Relaxed surfaces of Fe2CoSi (F-43m)

Miller indices refer to the conventional cell with roughly a = 5.6 Å. A slab's termination, or an adsorbate's site, needn't be the most stable one. Unless it was free, the lattice is the bulk crystal's, which may come from another functional.

A (110) slab with H added as an adsorbate (Co10Fe20HSi10, net moment 53.8 μB), relaxed in RPBE with the first 24 atoms held:
41
Lattice="3.993 5.6469 0 -3.993 5.6469 0 0 0 22.1259" pbc="T T F"
Si -1.996 4.191 5.818
Si 1.996 4.191 5.818
Fe 0 5.583 5.773
Fe -1.996 7.071 5.787
Fe 1.996 7.071 5.787
Fe 0 11.23 5.773
Co 0 2.858 5.896
Co 0 8.504 5.896
Si 0 1.415 7.802
Fe 0 4.257 7.826
Co -1.996 5.665 7.799
Co 1.996 5.665 7.799
Si 0 7.062 7.802
Fe -1.996 8.463 7.824
Fe 1.996 8.463 7.824
Fe 0 9.904 7.826
Fe 0 0.023 9.813
Co 0 2.83 9.813
Si -1.996 4.25 9.813
Si 1.996 4.25 9.813
Fe 0 5.67 9.813
Fe -1.996 7.066 9.813
Fe 1.996 7.066 9.813
Co 0 8.477 9.813
Si 0 1.42 11.805
Fe 0 4.251 11.799
Co -1.995 5.668 11.827
Co 1.995 5.668 11.827
Si 0 7.064 11.826
Fe -1.994 8.459 11.799
Fe 1.994 8.459 11.799
Fe 0 9.909 11.803
Co 0 2.856 13.728
Co 0 8.499 13.718
Si -1.997 4.186 13.8
Si 1.997 4.186 13.8
Fe 0 5.592 13.833
Fe 0 11.219 13.84
Fe -1.994 7.064 13.873
Fe 1.994 7.064 13.873
H 0 1.457 14.744

A (110) slab with H added as an adsorbate (Co10Fe20HSi10, net moment 53.9 μB), relaxed in RPBE with the first 24 atoms held:
41
Lattice="3.993 5.6469 0 -3.993 5.6469 0 0 0 22.1259" pbc="T T F"
Si -1.996 4.191 5.818
Si 1.996 4.191 5.818
Fe 0 5.583 5.773
Fe -1.996 7.071 5.787
Fe 1.996 7.071 5.787
Fe 0 11.23 5.773
Co 0 2.858 5.896
Co 0 8.504 5.896
Si 0 1.415 7.802
Fe 0 4.257 7.826
Co -1.996 5.665 7.799
Co 1.996 5.665 7.799
Si 0 7.062 7.802
Fe -1.996 8.463 7.824
Fe 1.996 8.463 7.824
Fe 0 9.904 7.826
Fe 0 0.023 9.813
Co 0 2.83 9.813
Si -1.996 4.25 9.813
Si 1.996 4.25 9.813
Fe 0 5.67 9.813
Fe -1.996 7.066 9.813
Fe 1.996 7.066 9.813
Co 0 8.477 9.813
Si 0.001 1.422 11.803
Fe 0.001 4.246 11.803
Co -1.994 5.668 11.829
Co 1.994 5.668 11.827
Si 0.003 7.065 11.829
Fe -1.993 8.462 11.798
Fe 1.994 8.46 11.798
Fe 0.001 9.914 11.805
Co 0.006 2.836 13.733
Co 0.006 8.513 13.721
Si -1.99 4.182 13.8
Si 1.996 4.188 13.799
Fe 0.001 5.583 13.833
Fe -1.968 7.068 13.859
Fe 1.994 7.062 13.873
Fe 0.005 11.231 13.853
H -0.278 1.453 14.753

A (110) slab with S added as an adsorbate (Co10Fe20SSi10, net moment 53.8 μB), relaxed in RPBE with the first 24 atoms held:
41
Lattice="3.993 5.6469 0 -3.993 5.6469 0 0 0 22.1259" pbc="T T F"
Si -1.996 4.191 5.818
Si 1.996 4.191 5.818
Fe 0 5.583 5.773
Fe -1.996 7.071 5.787
Fe 1.996 7.071 5.787
Fe 0 11.23 5.773
Co 0 2.858 5.896
Co 0 8.504 5.896
Si 0 1.415 7.802
Fe 0 4.257 7.826
Co -1.996 5.665 7.799
Co 1.996 5.665 7.799
Si 0 7.062 7.802
Fe -1.996 8.463 7.824
Fe 1.996 8.463 7.824
Fe 0 9.904 7.826
Fe 0 0.023 9.813
Co 0 2.83 9.813
Si -1.996 4.25 9.813
Si 1.996 4.25 9.813
Fe 0 5.67 9.813
Fe -1.996 7.066 9.813
Fe 1.996 7.066 9.813
Co 0 8.477 9.813
Si 0.007 1.416 11.823
Fe -1.982 2.806 11.806
Fe 0.009 4.255 11.79
Co -1.99 5.677 11.831
Co 2.006 5.677 11.829
Si 0.009 7.065 11.821
Fe -1.996 8.452 11.808
Fe 0.007 9.896 11.788
Co 0.012 8.487 13.709
Co 0.011 2.906 13.76
Si -1.991 4.203 13.768
Si 2.009 4.202 13.768
Fe 0.013 5.608 13.813
Fe -1.991 7.061 13.937
Fe 2.016 7.062 13.94
Fe 0.01 11.179 13.854
S 0.025 1.447 15.43
